Relaxed surfaces of GeCo5 (C2/m)

Miller indices refer to the conventional cell with roughly a = 4.4 Å, b = 7.5 Å, c = 8.4 Å, beta = 100.6°. A slab's termination, or an adsorbate's site, needn't be the most stable one. Unless it was free, the lattice is the bulk crystal's, which may come from another functional.

A (001) slab (20 Co and 4 Ge atoms, net moment 34.8 μB), relaxed in r2SCAN:
24
Lattice="4.3151 0 0 -2.1229 3.7568 0 0 0 28.42" pbc="T T F"
Ge 0.438 0.751 6.796
Co 2.607 2.002 7.111
Co 0.461 3.255 7.111
Co 3.301 0.73 9.098
Co 1.16 1.989 9.093
Co -0.988 3.233 9.098
Co 1.888 0.721 11.063
Co -0.301 1.999 11.063
Co 1.867 3.199 11.074
Ge 0.418 0.716 13.094
Co 2.57 1.952 13.158
Co 0.435 3.198 13.158
Co 1.758 0.559 15.262
Co -0.378 1.805 15.262
Ge 1.774 3.04 15.326
Co 0.325 0.558 17.346
Co 2.493 1.758 17.357
Co 0.304 3.036 17.357
Co 3.18 0.524 19.322
Co 1.032 1.768 19.327
Co -1.109 3.026 19.322
Co 1.732 0.502 21.309
Co -0.415 1.754 21.309
Ge 1.754 3.006 21.624
